Relaxed surfaces of SrSnO3 (Imma)

Miller indices refer to the conventional cell with roughly a = 5.7 Å, b = 8.1 Å, c = 5.7 Å. A slab's termination, or an adsorbate's site, needn't be the most stable one. Unless it was free, the lattice is the bulk crystal's, which may come from another functional.

A (101) slab (18 O, 6 Sn and 6 Sr atoms), relaxed in r2SCAN+rVV10 with the first 10 atoms held:
30
Lattice="5.6999 0 0 0.0495 5.6997 0 0 0 25.8451" pbc="T T F"
Sr 2.868 0.018 11.748
Sr 0.084 2.908 11.804
O 2.686 3.118 11.776
O 0.316 5.509 11.776
O 4.126 1.265 13.502
Sn 0.052 0.051 13.8
O 1.262 1.705 13.8
Sn 2.926 2.901 13.8
O 4.591 4.097 13.8
O 1.727 4.537 14.097
O 5.547 0.23 7.71
O 3.103 2.695 7.71
Sr 2.922 0.072 7.889
Sr 5.615 2.741 7.886
O 1.232 4.046 9.491
Sn 0.03 0.014 9.731
Sn 2.889 2.88 9.731
O 1.716 1.195 9.77
O 4.084 4.555 9.77
O 4.551 1.686 10.024
O 5.536 0.282 15.82
O 3.156 2.684 15.82
Sr 2.924 0.073 15.886
Sr 0.09 2.915 15.875
O 1.438 4.251 17.612
Sn 0.052 0.102 17.812
O 1.656 1.359 17.779
Sn 2.977 2.901 17.812
O 4.248 4.494 17.779
O 4.572 1.707 18.142

A (010) slab (18 O, 6 Sn and 6 Sr atoms), relaxed in r2SCAN+rVV10 with the first 10 atoms held:
30
Lattice="5.6988 0 0 0 5.7502 0 0 0 25.7552" pbc="T T F"
O 0 0.423 11.713
O 2.849 2.453 11.713
Sr 0 2.915 11.713
Sr 2.849 5.71 11.713
O 1.425 4.313 13.396
O 4.274 4.313 13.396
Sn 0 0 13.719
Sn 2.849 2.875 13.719
O 1.425 1.438 14.042
O 4.274 1.438 14.042
O 2.849 3.211 7.684
O 0 5.415 7.684
Sr 0 2.977 7.893
Sr 2.849 5.649 7.893
O 1.425 1.438 9.422
O 4.274 1.438 9.422
Sn 0 0.013 9.685
Sn 2.849 2.862 9.685
O 1.425 4.313 10
O 4.274 4.313 10
O 2.849 3.257 15.724
O 0 5.368 15.724
Sr 2.849 0.035 15.802
Sr 0 2.84 15.802
O 1.425 1.438 17.504
O 4.274 1.438 17.504
Sn 2.849 2.92 17.705
Sn 0 5.705 17.705
O 1.425 4.313 17.946
O 4.274 4.313 17.946

A (130) slab (30 O, 10 Sn and 10 Sr atoms), relaxed in r2SCAN+rVV10 with the first 20 atoms held:
50
Lattice="5.7502 0 0 -2.8751 9.4433 0 0 0 27.2161" pbc="T T F"
Sr 0.04 5.18 11.333
O 3.298 5.18 11.333
O 4.313 0.321 11.625
Sn 0 1.748 11.938
O 1.438 3.175 12.251
O -0.423 7.759 12.543
Sr 2.835 7.759 12.543
O 4.313 2.901 12.836
Sn 2.875 4.327 13.149
O 1.438 5.754 13.462
O 0.423 0.896 13.754
Sr 2.915 0.896 13.754
O -1.438 5.48 14.047
Sn 0 6.907 14.36
O 1.438 8.334 14.673
Sr -0.04 3.475 14.965
O 2.453 3.475 14.965
O -1.438 8.059 15.257
Sn 0 0.043 15.571
O 4.313 1.47 15.884
O 0.338 1.946 7.392
O 2.482 7.118 7.804
Sr 0.082 7.24 7.866
Sn 0.066 3.514 8.399
O -1.093 5.089 8.544
O 3.213 0.009 8.937
Sr 2.843 9.429 8.85
O 1.715 4.368 9.109
Sn 2.908 6.033 9.423
O -1.479 7.469 9.908
O -0.456 2.667 10.148
Sr 2.862 2.443 10.2
O 1.358 7.066 10.394
Sn -0.002 8.602 10.732
O 1.402 0.602 11.039
O 0.48 6.037 16.14
Sr 2.94 6.021 16.064
O 1.387 1.202 16.492
Sn 2.879 2.618 16.904
O 4.318 4.092 17.102
O 2.402 8.561 17.363
Sr -0.082 8.77 17.489
O 1.284 3.718 17.797
Sn 0.03 5.256 17.907
O -1.463 6.58 18.24
O 3.301 1.539 18.504
Sr -0.015 1.595 18.641
O 1.155 6.524 19.046
Sn 2.8 7.575 19.083
O -2.281 9.082 19.996

A (101) slab (30 O, 10 Sn and 10 Sr atoms), relaxed in r2SCAN+rVV10 with the first 20 atoms held:
50
Lattice="5.6999 0 0 0.0495 5.6997 0 0 0 33.9405" pbc="T T F"
O 4.126 1.265 13.502
Sn 0.052 0.051 13.8
O 1.262 1.705 13.8
Sn 2.926 2.901 13.8
O 4.591 4.097 13.8
O 1.727 4.537 14.097
O 5.537 0.293 15.824
O 3.167 2.684 15.824
Sr 0.069 2.894 15.795
Sr 2.935 0.084 15.852
O 1.326 4.14 17.55
Sn 0.077 0.077 17.848
O 1.742 1.272 17.848
Sn 2.952 2.927 17.848
O 4.162 4.581 17.848
O 4.578 1.713 18.145
Sr 2.92 0.069 19.843
Sr 0.135 2.959 19.9
O 2.738 3.169 19.871
O 0.367 5.56 19.871
O 5.559 0.223 7.705
O 3.097 2.707 7.705
Sr 2.916 0.065 7.89
Sr 5.618 2.744 7.883
O 1.221 4.036 9.506
Sn 0.028 0.016 9.727
Sn 2.891 2.877 9.727
O 1.727 1.184 9.773
O 4.074 4.566 9.773
O 4.564 1.699 10.015
Sr 2.86 0.01 11.778
Sr 0.086 2.91 11.818
O 2.697 3.104 11.771
O 0.302 5.52 11.771
O 4.172 1.311 21.593
Sn 0.104 0.105 21.892
O 1.305 1.767 21.907
Sn 2.98 2.953 21.892
O 4.653 4.14 21.907
O 1.787 4.597 22.206
O 5.585 0.338 23.914
O 3.212 2.732 23.914
Sr 2.979 0.128 23.989
Sr 0.145 2.969 23.975
O 1.494 4.307 25.711
Sn 0.105 0.155 25.906
O 1.702 1.417 25.869
Sn 3.031 2.953 25.906
O 4.306 4.54 25.869
O 4.617 1.751 26.247
